Relaxed structures from a DFT study of the reaction Si-CH3 + H2O → Si-OH + CH4 of one molecule with one Si-CH3 bond in hydrogenated amorphous silicon carbide (SiC:H) with 42% H (modelled as Si40C44H60)

They can include metastable forms, forms that only their symmetry keeps from distorting, and reference structures, such as a clean host or a free molecule. Many lattices were held, and may come from another functional. Learned potentials proposed many of the starting structures, and made any amorphous part.

A cell of the film after the reaction, with the volatile product taken out (43 C, 58 H, 1 O and 40 Si atoms), relaxed in r2SCAN+rVV10:
142
Lattice="11.4474 0.0899 0.2457 0.0923 10.924 -0.1013 0.2457 -0.1011 11.2469" pbc="T T T"
C 1.915 2.542 0.236
Si 9.548 3.456 0.197
Si 3.05 1.024 0.331
H 6.264 9.465 0.409
C 3.359 5.474 0.514
H 2.807 9.53 0.476
C 2.146 10.409 0.508
H 5.36 0.563 1.036
C 9.466 5.122 1.044
Si 5.125 5.941 1.011
C 8.612 8.158 1.006
Si 10.464 8.747 1.031
C 10.571 2.132 1.098
H 7.331 2.819 1.083
H 10.471 5.519 1.243
H 4.822 7.356 1.301
C 4.485 0.987 1.546
H 2.858 5.472 1.496
H 11.297 7.586 1.458
Si 9.518 0.63 1.575
Si 0.727 2.578 1.744
H 5.334 3.737 1.825
H 4.775 1.952 1.965
H 9.012 4.928 2.029
Si 1.172 10.471 2.077
H 7.101 10.077 2.186
C 10.776 10.201 2.198
H 4.254 0.314 2.382
H 7.224 1.157 2.433
H 0.678 3.92 2.381
C 5.56 4.677 2.353
H 6.648 4.66 2.508
H 5.465 8.23 2.64
H 2.324 8.601 2.684
Si 7.725 8.839 2.689
H 6.451 6.801 2.804
C 1.289 1.238 2.929
C 8.228 1.226 2.864
H 8.456 2.293 2.968
O 1.822 9.318 3.089
H 2.348 1.416 3.159
C 6.273 7.791 3.227
H 10.705 7.979 3.571
H 8.596 6.274 3.661
H 3.326 5.176 3.76
H 0.765 1.308 3.886
Si 10.467 9.398 3.901
H 4.413 2.089 3.997
Si 4.688 4.607 4.008
H 7.86 3.624 4.088
H 0.785 6.99 4.123
H 10.573 4.473 4.157
C 8.655 9.48 4.233
Si 8.256 0.507 4.615
H 10.529 1.59 4.622
H 5.039 9.998 4.655
C 4.553 2.867 4.755
C 8.715 6.359 4.75
Si 5.538 7.46 4.929
H 4.123 7.942 4.97
C 0.394 6.622 5.072
C 7.683 3.602 5.169
Si 10.419 5.537 5.202
H 0.936 9.983 5.176
C 5.555 5.652 5.295
C 9.808 1.453 5.433
H 1.967 2.232 5.459
Si 8.401 8.058 5.503
Si 7.38 5.365 5.622
H 1.179 6.052 5.571
C 11.343 9.758 5.575
Si 6.144 2.606 5.698
C 6.72 0.813 5.814
H 2.654 5.23 5.779
Si 5.826 10.09 5.92
Si 3.18 2.808 6.096
Si 9.188 3.101 6.165
C 6.635 8.312 6.175
H 8.179 10.049 6.32
Si 11.327 8.101 6.491
C 3.039 4.597 6.58
Si 10.299 0.11 6.672
C 10.238 4.646 6.858
Si 4.793 5.077 6.94
C 9.549 7.824 7.015
C 8.725 10.486 7.142
H 0.828 2.841 7.346
C 5.734 3.462 7.377
H 4.276 8.98 7.37
Si 7.524 0.997 7.52
H 2.428 4.741 7.471
C 7.592 5.757 7.501
C 4.797 9.939 7.457
H 1.641 6.97 7.554
H 4.036 10.696 7.598
C 8.457 2.61 7.733
C 3.395 1.953 7.807
Si 9.345 6.13 7.826
C 0.927 7.771 7.781
H 2.882 0.993 7.88
Si 6.555 7.349 7.879
H 1.536 8.664 7.981
H 3.991 7.129 8.059
Si 7.285 4.033 8.194
Si 11.435 3.999 8.178
C 4.888 6.508 8.18
Si 8.861 9.059 8.246
H 0.389 0.715 8.305
C 10.8 0.482 8.437
H 2.742 2.624 8.392
H 0.826 5.042 8.37
Si 5.076 2.267 8.674
Si 9.672 1.92 8.942
Si 5.872 10.029 8.996
H 2.094 10.179 9.043
C 6.438 0.877 9.054
H 4.838 6.108 9.202
C 7.254 8.68 9.157
H 2.664 4.291 9.515
C 9.891 6.403 9.679
Si 11.55 7.472 9.683
Si 10.179 10.163 9.695
C 10.831 3.115 9.805
H 10.383 5.444 9.921
H 4.979 9.749 10.149
H 3.835 0.77 10.206
H 1.062 6.533 10.207
Si 7.942 1.243 10.298
C 5.02 3.167 10.341
H 6.587 6.454 10.26
Si 1.286 10.327 10.284
Si 6.765 4.03 10.42
Si 0.545 1.802 10.575
C 11.398 9.107 10.592
Si 3.296 3.826 10.778
Si 7.845 9.154 11.044
H 5.219 2.358 11.056
C 6.884 5.796 11.089
C 8.921 10.752 11.071
H 3.158 6.214 11.214
C 7.939 2.842 11.299
Si 8.749 6.354 11.367

A cell of the film with the gas or its products, at a minimum along the reaction's path (44 C, 62 H, 1 O and 40 Si atoms), relaxed in r2SCAN+rVV10:
147
Lattice="11.5108 0.0147 0.3365 0.017 11.3964 0.351 0.337 0.3487 11.2962" pbc="T T T"
C 2.888 0.777 0.402
H 2.409 4.132 0.404
H 0.728 6.462 0.405
H 7.457 1.222 0.47
C 3.476 3.908 0.517
H 5.934 5.471 0.451
Si 1.126 1.441 0.574
H 10.242 3.799 0.567
H 6.668 8.05 0.637
H 8.899 6.243 0.726
H 6.392 3.785 0.792
C 8.062 0.476 1.034
C 11.175 0.295 1.125
Si 10.397 8.06 1.087
H 5.407 10.145 1.217
Si 9.639 1.451 1.353
H 3.733 3.988 1.578
C 9.456 6.554 1.618
H 10.188 5.758 1.826
Si 1.745 8.907 1.822
C 1.023 2.485 2.141
H 1.697 3.347 2.193
H 7.487 4.851 2.206
C 5.302 10.509 2.246
H 1.961 5.705 2.343
Si 6.773 0.158 2.404
H 4.793 6.679 2.409
Si 3.622 11.43 2.365
H 6.74 8.388 2.511
H 6.262 1.554 2.606
H 11.522 2.893 2.625
C 11.29 8.883 2.56
H 9.654 1.957 2.756
Si 2.383 7.043 2.83
H 8.306 9.02 2.863
O 7.313 5.421 2.964
C 2.82 9.866 3.043
Si 11.076 10.663 2.993
Si 8.394 6.681 3.096
H 3.798 2.282 3.154
C 4.252 7.193 3.22
C 7.538 8.327 3.259
Si 4.489 9.112 3.323
C 3.397 1.283 3.373
H 9.697 10.834 3.499
Si 1.546 1.453 3.667
H 11.472 4.964 3.939
C 0.701 11.152 4.141
H 3.91 0.923 4.272
C 1.306 7.722 4.313
Si 10.951 8.087 4.342
H 4.175 4.793 4.417
H 1.956 5.064 4.428
C 7.35 11.027 4.482
C 9.472 6.661 4.599
Si 1.872 9.682 4.615
H 8.385 11.342 4.618
H 6.727 0.25 4.811
H 0.688 3.409 4.76
Si 4.593 6.179 4.803
Si 6.988 9.217 4.847
H 8.614 3.741 4.866
H 6.546 4.837 4.927
H 10.066 2.769 5.131
Si 10.534 5.244 5.067
C 5.14 9.262 5.062
H 9.853 0.423 5.198
C 1.291 2.598 5.179
H 2.284 3.051 5.319
Si 1.674 6.203 5.327
C 9.551 3.685 5.437
C 6.343 5.756 5.485
H 4.874 8.295 5.519
H 4.578 0.349 5.927
Si 8.038 6.576 5.94
C 10.665 9.158 5.899
Si 11.074 11.029 5.885
C 3.275 6.602 6.19
C 7.637 8.324 6.393
H 6.039 5.408 6.487
C 11.565 5.919 6.536
C 2.587 9.807 6.511
Si 4.463 10.271 6.472
H 8.337 11.474 6.645
Si 0.653 2.12 6.892
H 3.507 5.865 6.975
Si 9.145 9.148 7.018
Si 11.474 7.782 7.117
Si 2.405 8.034 7.132
C 11.611 0.333 7.183
Si 9.24 3.777 7.269
C 8.501 5.532 7.516
C 8.546 10.896 7.548
H 5.473 7.143 7.632
H 8.198 2.821 7.745
Si 0.341 4.905 7.742
Si 6.455 8.232 7.845
H 1.794 4.588 7.868
H 7.49 5.241 7.86
H 3.85 0.393 8.036
C 5.563 9.862 7.983
Si 1.596 10.763 7.972
H 6.461 1.051 8.058
C 10.874 3.335 8.127
C 10.08 8.078 8.348
H 4.61 2.711 8.504
Si 6.955 11.04 8.542
Si 10.047 11.39 8.538
C 2.907 0.288 8.588
Si 2.244 2.045 8.679
Si 8.95 6.726 8.892
C 2.797 7.779 8.944
H 4.928 9.829 8.879
H 3.67 4.093 9.101
H 2.634 6.705 9.125
H 3.864 7.956 9.126
C 3.784 3.004 9.165
H 11.574 5.761 9.267
C 7.402 7.664 9.394
C 0.717 10.042 9.531
Si 10.483 9.424 9.567
C 10.007 0.877 9.794
Si 10.761 2.596 9.886
H 6.704 6.953 9.858
C 0.992 2.025 10.043
H 9.458 5.976 10.074
Si 1.768 8.688 10.22
C 7.315 10.657 10.319
H 6.516 4.651 10.406
H 11.569 6.973 10.612
H 4.871 11.042 10.573
Si 3.418 11.193 10.717
Si 7.772 8.899 10.758
H 6.464 11.034 10.888
Si 11.669 11.688 10.889
Si 4.189 2.614 10.988
C 0.579 7.547 11.044
H 5.634 2.256 11.118
C 9.569 9.393 11.23
Si 8.866 11.218 11.168
H 8.979 3.607 11.315
H 4.346 5.04 11.27
H 7.901 5.265 11.324
C 6.856 4.97 11.395
C 2.851 9.551 11.428
C 10.019 3.298 11.452
H 3.782 8.975 11.592

A cell of the film after the reaction, with the volatile product taken out (43 C, 58 H, 1 O and 40 Si atoms), relaxed in r2SCAN+rVV10:
142
Lattice="11.5108 0.0147 0.3365 0.017 11.3964 0.351 0.337 0.3487 11.2962" pbc="T T T"
C 2.902 0.78 0.394
H 0.692 6.469 0.392
H 7.442 1.228 0.475
Si 1.135 1.458 0.552
H 10.224 3.813 0.551
H 6.646 8.057 0.64
C 4.304 3.681 0.724
H 8.866 6.226 0.713
H 3.39 4.25 0.927
C 8.049 0.483 1.036
C 11.17 0.318 1.12
Si 10.362 8.064 1.076
H 5.381 10.145 1.214
Si 9.625 1.469 1.348
C 9.42 6.554 1.603
H 4.79 3.46 1.68
H 10.157 5.767 1.823
Si 1.709 8.91 1.817
C 1.07 2.521 2.103
H 1.806 3.337 2.133
H 0.084 2.983 2.234
H 7.479 4.822 2.204
C 5.281 10.505 2.245
H 1.945 5.704 2.321
Si 6.753 0.156 2.402
H 4.763 6.677 2.403
Si 3.604 11.426 2.366
H 6.745 8.454 2.491
H 6.236 1.55 2.598
C 11.253 8.894 2.552
H 9.66 1.983 2.749
Si 2.355 7.045 2.819
O 7.227 5.462 2.88
H 8.319 9.023 2.905
C 2.792 9.866 3.035
Si 11.052 10.678 2.982
Si 8.347 6.689 3.071
H 3.796 2.264 3.194
C 4.221 7.194 3.212
C 7.518 8.343 3.257
Si 4.461 9.109 3.319
C 3.379 1.268 3.385
H 9.672 10.858 3.484
Si 1.53 1.47 3.652
H 11.436 4.972 3.926
C 0.673 11.169 4.131
H 3.869 0.881 4.287
C 1.272 7.729 4.302
Si 10.916 8.095 4.331
H 4.136 4.795 4.417
H 1.92 5.076 4.415
C 7.322 11.03 4.484
C 9.426 6.66 4.581
Si 1.843 9.694 4.607
H 8.359 11.34 4.622
H 0.647 3.417 4.747
H 6.7 0.257 4.809
Si 4.557 6.181 4.796
Si 6.957 9.22 4.848
H 8.58 3.738 4.861
H 6.519 4.855 4.877
H 10.037 2.773 5.12
Si 10.497 5.251 5.053
C 5.109 9.261 5.058
H 9.825 0.434 5.196
C 1.261 2.613 5.164
H 2.25 3.08 5.297
Si 1.639 6.212 5.317
C 9.521 3.688 5.426
C 6.313 5.757 5.462
H 4.846 8.294 5.517
H 4.56 0.348 5.927
Si 8.004 6.578 5.929
C 10.632 9.167 5.894
Si 11.049 11.042 5.879
C 3.239 6.61 6.182
C 7.605 8.324 6.394
H 6.015 5.377 6.454
C 11.526 5.929 6.521
C 2.558 9.818 6.507
Si 4.437 10.271 6.469
H 8.306 11.478 6.64
Si 0.635 2.136 6.886
H 3.47 5.873 6.969
Si 9.113 9.152 7.016
Si 11.439 7.79 7.109
Si 2.37 8.044 7.124
C 11.588 0.35 7.177
Si 9.211 3.781 7.259
C 8.468 5.534 7.504
C 8.517 10.901 7.544
H 5.441 7.135 7.622
H 8.172 2.82 7.732
Si 0.304 4.919 7.729
H 1.759 4.613 7.849
H 7.459 5.241 7.85
Si 6.421 8.223 7.847
H 3.838 0.417 8.034
H 6.423 1.049 8.05
C 5.535 9.857 7.98
Si 1.576 10.784 7.968
C 10.846 3.344 8.119
C 10.047 8.078 8.347
Si 6.925 11.041 8.538
Si 10.022 11.4 8.531
C 2.893 0.32 8.586
H 4.502 3.133 8.557
Si 2.225 2.076 8.691
Si 8.914 6.721 8.891
C 2.761 7.787 8.934
H 4.899 9.829 8.877
H 2.597 6.714 9.112
H 3.828 7.964 9.118
C 3.671 3.132 9.278
H 11.532 5.775 9.253
H 3.353 4.175 9.413
C 7.363 7.651 9.401
C 0.693 10.056 9.522
Si 10.458 9.432 9.557
C 9.978 0.884 9.789
Si 10.727 2.607 9.878
H 6.677 6.931 9.879
C 0.961 2.033 10.034
H 9.392 5.952 10.075
Si 1.732 8.694 10.21
C 7.287 10.66 10.315
H 11.529 6.979 10.603
H 4.84 10.971 10.562
H 5.671 1.886 10.73
Si 3.397 11.185 10.711
Si 7.743 8.9 10.756
H 6.434 11.035 10.88
Si 11.643 11.701 10.884
Si 4.333 2.513 10.96
C 0.542 7.553 11.032
C 9.541 9.4 11.219
Si 8.839 11.224 11.164
H 8.941 3.658 11.317
C 9.981 3.321 11.444
C 2.808 9.553 11.423
H 5.314 4.689 11.453
H 3.739 8.978 11.59

A cell of the film after the reaction, with the volatile product taken out (43 C, 58 H, 1 O and 40 Si atoms), relaxed in r2SCAN+rVV10:
142
Lattice="11.5108 0.0147 0.3365 0.017 11.3964 0.351 0.337 0.3487 11.2962" pbc="T T T"
C 2.903 0.785 0.394
H 0.699 6.468 0.392
H 7.444 1.226 0.475
Si 1.136 1.459 0.553
H 10.223 3.812 0.551
H 6.65 8.055 0.641
C 4.228 3.724 0.705
H 8.874 6.222 0.713
H 3.303 4.299 0.825
C 8.05 0.48 1.036
C 11.171 0.318 1.12
Si 10.367 8.063 1.076
H 5.381 10.145 1.213
Si 9.626 1.468 1.348
C 9.427 6.553 1.603
H 4.645 3.53 1.698
H 10.166 5.768 1.824
Si 1.712 8.912 1.816
C 1.072 2.522 2.105
H 1.81 3.336 2.136
H 0.087 2.985 2.238
H 7.5 4.816 2.195
C 5.283 10.504 2.244
H 1.942 5.706 2.321
Si 6.755 0.154 2.402
H 4.763 6.677 2.401
Si 3.606 11.428 2.365
H 6.741 8.441 2.492
H 6.238 1.548 2.601
C 11.256 8.895 2.552
H 9.66 1.982 2.749
Si 2.355 7.046 2.819
O 7.247 5.442 2.884
H 8.315 9.013 2.901
C 2.794 9.867 3.034
Si 11.054 10.678 2.983
Si 8.352 6.681 3.072
H 3.802 2.261 3.203
C 4.222 7.193 3.211
C 7.516 8.332 3.257
Si 4.462 9.109 3.319
C 3.381 1.266 3.389
H 9.674 10.858 3.483
Si 1.532 1.47 3.654
H 11.44 4.971 3.928
C 0.675 11.168 4.131
H 3.869 0.874 4.289
C 1.273 7.73 4.302
Si 10.918 8.095 4.332
H 4.139 4.794 4.418
H 1.923 5.077 4.414
C 7.325 11.024 4.482
C 9.431 6.66 4.581
Si 1.845 9.694 4.607
H 8.362 11.333 4.62
H 0.65 3.418 4.747
H 6.703 0.251 4.808
Si 4.56 6.181 4.795
Si 6.958 9.215 4.847
H 8.584 3.738 4.859
H 6.522 4.856 4.872
H 10.039 2.772 5.121
Si 10.5 5.25 5.055
C 5.111 9.26 5.058
H 9.826 0.433 5.195
C 1.263 2.613 5.165
H 2.252 3.078 5.3
Si 1.641 6.212 5.317
C 9.523 3.688 5.426
C 6.317 5.757 5.459
H 4.844 8.293 5.516
H 4.564 0.346 5.929
Si 8.007 6.578 5.928
C 10.634 9.166 5.894
Si 11.05 11.041 5.878
C 3.242 6.61 6.182
H 6.018 5.375 6.45
C 7.607 8.323 6.394
C 11.529 5.928 6.522
C 2.56 9.817 6.507
Si 4.44 10.27 6.47
H 8.307 11.477 6.641
Si 0.635 2.135 6.886
H 3.472 5.872 6.968
Si 9.115 9.151 7.016
Si 11.441 7.789 7.11
Si 2.373 8.043 7.125
C 11.589 0.349 7.177
Si 9.212 3.78 7.258
C 8.47 5.533 7.503
C 8.519 10.901 7.544
H 5.444 7.131 7.623
H 8.173 2.82 7.732
Si 0.306 4.918 7.73
H 7.46 5.241 7.849
Si 6.423 8.221 7.848
H 1.76 4.61 7.851
H 3.838 0.418 8.033
C 5.537 9.855 7.981
Si 1.577 10.784 7.968
H 6.424 1.047 8.053
C 10.846 3.343 8.119
C 10.049 8.077 8.347
H 4.51 3.096 8.543
Si 6.928 11.039 8.539
Si 10.023 11.398 8.531
C 2.893 0.319 8.585
Si 2.224 2.076 8.688
Si 8.916 6.719 8.891
C 2.766 7.788 8.936
H 4.901 9.828 8.877
H 2.605 6.714 9.117
H 3.833 7.966 9.117
C 3.679 3.124 9.262
H 11.534 5.774 9.254
H 3.379 4.174 9.377
C 7.365 7.649 9.401
C 0.696 10.056 9.522
Si 10.46 9.431 9.557
C 9.98 0.883 9.789
Si 10.728 2.606 9.878
H 6.679 6.929 9.879
C 0.962 2.034 10.034
H 9.393 5.95 10.074
Si 1.737 8.696 10.211
C 7.29 10.657 10.316
H 11.537 6.98 10.602
H 4.844 10.985 10.561
Si 3.4 11.191 10.711
H 5.677 1.928 10.767
Si 7.746 8.898 10.756
H 6.436 11.032 10.882
Si 11.645 11.701 10.884
Si 4.321 2.53 10.961
C 0.549 7.553 11.033
C 9.545 9.398 11.22
Si 8.842 11.222 11.164
H 8.941 3.656 11.316
C 9.981 3.32 11.444
C 2.813 9.558 11.423
H 5.276 4.716 11.464
H 3.745 8.984 11.591

A cell of the film with the gas or its products, at a minimum along the reaction's path (44 C, 62 H, 1 O and 40 Si atoms), relaxed in r2SCAN+rVV10:
147
Lattice="11.4474 0.0899 0.2457 0.0923 10.924 -0.1013 0.2457 -0.1011 11.2469" pbc="T T T"
C 1.902 2.441 0.129
Si 3.057 0.936 0.242
C 3.42 5.439 0.325
H 6.286 9.325 0.351
H 2.843 9.444 0.354
C 2.172 10.315 0.391
Si 5.176 5.848 0.928
C 8.637 8.024 0.941
H 5.358 0.457 0.967
C 10.586 1.956 0.982
H 7.357 2.686 1.023
C 9.5 4.978 0.977
Si 10.488 8.607 0.953
H 10.506 5.37 1.174
H 2.791 5.711 1.187
H 4.895 7.266 1.21
H 11.305 7.432 1.371
Si 9.546 0.482 1.489
C 4.49 0.911 1.463
Si 0.729 2.432 1.648
H 5.379 3.65 1.816
H 4.785 1.886 1.852
H 9.046 4.787 1.964
Si 1.217 10.3 1.985
H 7.138 9.956 2.119
C 10.806 10.047 2.12
H 0.395 3.751 2.232
H 4.254 0.27 2.32
C 5.604 4.613 2.297
H 2.11 8.03 2.301
H 7.265 1.039 2.363
H 6.694 4.618 2.434
H 2.458 4.409 2.505
O 2.755 3.499 2.641
H 5.475 8.12 2.608
Si 7.752 8.715 2.625
C 1.283 1.079 2.841
C 8.271 1.099 2.792
H 6.461 6.692 2.763
H 8.511 2.165 2.89
C 2.173 8.953 2.894
H 3.227 9.26 2.877
H 2.339 1.233 3.087
C 6.295 7.684 3.183
H 2.467 3.282 3.543
H 10.77 7.862 3.525
H 8.638 6.153 3.611
H 0.745 1.123 3.792
Si 10.492 9.282 3.826
H 4.465 2.075 3.917
H 3.514 5.384 3.858
H 1.928 8.707 3.925
H 7.908 3.527 4.028
Si 4.771 4.58 3.971
H 10.628 4.365 4.104
H 0.83 6.842 4.063
C 8.688 9.36 4.169
Si 8.287 0.393 4.546
H 10.56 1.472 4.557
H 5.076 9.875 4.598
C 4.612 2.825 4.7
C 8.773 6.251 4.698
Si 5.598 7.356 4.898
C 0.443 6.502 5.022
H 4.177 7.812 4.977
C 7.738 3.497 5.11
H 0.95 9.939 5.141
Si 10.465 5.422 5.153
H 2.029 2.222 5.345
C 5.656 5.561 5.275
C 9.84 1.335 5.367
Si 8.449 7.947 5.448
H 1.227 5.936 5.529
C 11.374 9.649 5.508
Si 6.194 2.516 5.639
Si 7.454 5.258 5.586
C 6.748 0.71 5.743
H 2.722 5.176 5.754
Si 5.864 9.982 5.863
Si 3.246 2.747 6.041
Si 9.231 2.983 6.106
C 6.692 8.216 6.129
H 8.196 9.934 6.255
Si 11.374 7.99 6.434
C 3.1 4.525 6.543
Si 10.408 10.916 6.506
C 10.282 4.528 6.8
Si 4.863 4.982 6.896
C 9.599 7.712 6.959
C 8.745 10.369 7.075
H 0.872 2.724 7.278
C 5.781 3.356 7.323
H 4.321 8.853 7.305
H 2.497 4.662 7.44
C 4.83 9.818 7.396
Si 7.551 0.885 7.452
C 7.651 5.646 7.463
H 1.689 6.848 7.487
H 4.06 10.564 7.546
C 3.432 1.845 7.722
C 8.49 2.49 7.667
C 0.979 7.651 7.718
H 2.931 0.878 7.76
Si 9.401 6.015 7.779
Si 6.609 7.242 7.828
H 1.592 8.539 7.926
H 4.046 7.016 8.032
Si 7.334 3.917 8.142
Si 11.474 3.878 8.117
C 4.949 6.402 8.139
H 0.412 0.592 8.226
Si 8.894 8.947 8.183
H 2.763 2.49 8.317
H 0.869 4.919 8.307
C 10.823 0.359 8.365
Si 5.11 2.158 8.61
Si 9.697 1.797 8.875
Si 5.904 9.915 8.936
H 2.103 10.059 8.932
C 6.465 0.763 8.986
C 7.29 8.566 9.1
H 4.92 5.997 9.157
H 2.683 4.153 9.414
C 9.949 6.281 9.625
Si 11.6 7.353 9.621
Si 10.205 10.041 9.631
C 10.851 2.996 9.723
H 10.438 5.32 9.865
H 3.861 0.69 10.121
H 1.121 6.424 10.146
H 5.011 9.641 10.089
Si 7.967 1.115 10.235
H 6.646 6.325 10.18
Si 1.311 10.22 10.183
C 5.039 3.063 10.273
Si 6.796 3.905 10.361
Si 0.56 1.673 10.472
C 11.429 8.986 10.52
Si 3.306 3.722 10.692
H 3.403 6.118 10.84
H 5.231 2.258 10.993
C 6.934 5.671 11.015
Si 7.865 9.02 10.981
C 8.935 10.613 11.003
C 7.958 2.711 11.237
Si 8.792 6.22 11.304
Si 9.818 3.21 11.371

A cell of the film with the gas or its products, at a minimum along the reaction's path (44 C, 62 H, 1 O and 40 Si atoms), relaxed in r2SCAN+rVV10:
147
Lattice="11.4474 0.0899 0.2457 0.0923 10.924 -0.1013 0.2457 -0.1011 11.2469" pbc="T T T"
C 1.957 2.441 0.206
Si 3.092 0.914 0.268
C 3.493 5.409 0.302
H 2.864 9.426 0.378
H 6.292 9.357 0.366
C 2.198 10.3 0.427
H 5.416 0.468 0.941
Si 5.21 5.823 0.917
C 10.62 1.98 1.05
H 7.369 2.681 1.038
C 9.527 4.981 1
C 8.634 8.025 0.958
Si 10.466 8.646 0.967
H 10.544 5.362 1.164
H 2.895 5.593 1.206
H 4.945 7.243 1.203
H 11.241 7.436 1.335
Si 9.573 0.484 1.534
C 4.543 0.878 1.466
Si 0.769 2.384 1.707
H 5.37 3.618 1.746
H 0.734 6.512 1.835
H 4.827 1.843 1.889
H 9.096 4.803 1.998
Si 1.269 10.282 2.036
H 7.136 9.941 2.158
C 10.841 10.045 2.165
H 4.336 0.197 2.299
C 5.609 4.554 2.275
H 2.375 8.09 2.345
H 7.283 1.014 2.384
H 0.636 3.664 2.446
H 6.697 4.519 2.426
H 1.058 5.12 2.44
O 1.4 6.027 2.356
H 5.488 8.079 2.606
Si 7.755 8.696 2.649
C 8.285 1.08 2.821
H 6.483 6.659 2.777
C 1.353 1.064 2.887
H 8.515 2.147 2.927
C 2.245 8.981 2.97
H 2.409 1.267 3.113
H 3.244 9.417 3.111
C 6.305 7.652 3.192
H 8.662 6.142 3.626
H 10.827 7.838 3.56
H 3.381 5.033 3.697
H 0.83 1.13 3.844
H 4.476 1.95 3.926
Si 4.741 4.475 3.935
H 1.908 8.641 3.947
Si 10.519 9.254 3.864
H 7.92 3.492 4.037
H 10.66 4.376 4.13
H 0.904 6.777 4.203
C 8.708 9.327 4.19
Si 8.306 0.362 4.571
H 10.584 1.444 4.584
H 5.089 9.852 4.606
C 4.613 2.729 4.684
C 8.773 6.223 4.717
Si 5.584 7.318 4.894
H 4.173 7.799 4.971
C 7.738 3.463 5.117
C 0.441 6.485 5.142
Si 10.474 5.415 5.196
C 5.611 5.508 5.238
H 0.966 9.905 5.187
C 9.855 1.313 5.389
H 2.02 2.095 5.389
Si 8.451 7.916 5.471
C 11.384 9.628 5.548
Si 6.195 2.466 5.636
Si 7.431 5.225 5.575
H 2.709 5.089 5.701
H 1.172 5.896 5.7
C 6.767 0.669 5.762
Si 5.872 9.946 5.875
Si 3.237 2.669 6.022
Si 9.234 2.96 6.122
C 6.686 8.172 6.135
H 8.219 9.905 6.276
C 3.088 4.457 6.507
Si 11.371 7.981 6.497
Si 10.422 10.9 6.535
C 10.273 4.498 6.829
Si 4.841 4.933 6.877
C 9.59 7.692 6.993
C 8.761 10.344 7.099
H 0.877 2.707 7.308
C 5.782 3.319 7.315
H 4.327 8.827 7.321
H 2.471 4.599 7.394
C 4.837 9.792 7.407
Si 7.563 0.855 7.471
C 7.639 5.618 7.459
H 1.71 6.885 7.535
H 4.067 10.541 7.545
C 3.45 1.807 7.73
C 8.498 2.463 7.684
H 2.934 0.849 7.799
Si 9.389 5.992 7.796
Si 6.596 7.207 7.833
C 0.986 7.672 7.778
H 4.032 6.972 8.03
H 1.578 8.571 7.991
Si 7.33 3.889 8.139
Si 11.48 3.864 8.138
C 4.936 6.357 8.126
Si 8.89 8.924 8.213
H 0.426 0.579 8.257
H 2.795 2.477 8.315
H 0.872 4.913 8.32
C 10.836 0.348 8.394
Si 5.123 2.123 8.611
Si 9.711 1.785 8.898
C 6.481 0.734 9.004
Si 5.905 9.892 8.95
H 2.113 10.069 8.973
H 4.907 5.941 9.142
C 7.283 8.543 9.118
H 2.701 4.088 9.423
C 9.952 6.271 9.645
Si 10.212 10.033 9.648
Si 11.604 7.348 9.662
C 10.871 2.982 9.762
H 10.447 5.314 9.884
H 3.86 0.678 10.135
H 5.005 9.624 10.1
H 6.677 6.304 10.187
H 1.11 6.416 10.203
Si 1.327 10.219 10.226
Si 7.985 1.102 10.255
C 5.075 3.02 10.274
Si 6.822 3.883 10.363
Si 0.595 1.683 10.523
C 11.437 8.993 10.551
Si 3.361 3.708 10.7
H 3.417 6.113 10.87
H 5.271 2.209 10.985
C 6.974 5.647 11.018
Si 7.867 9.021 11
C 8.961 10.611 11.031
C 7.987 2.698 11.256
Si 8.809 6.213 11.317
Si 9.838 3.21 11.403
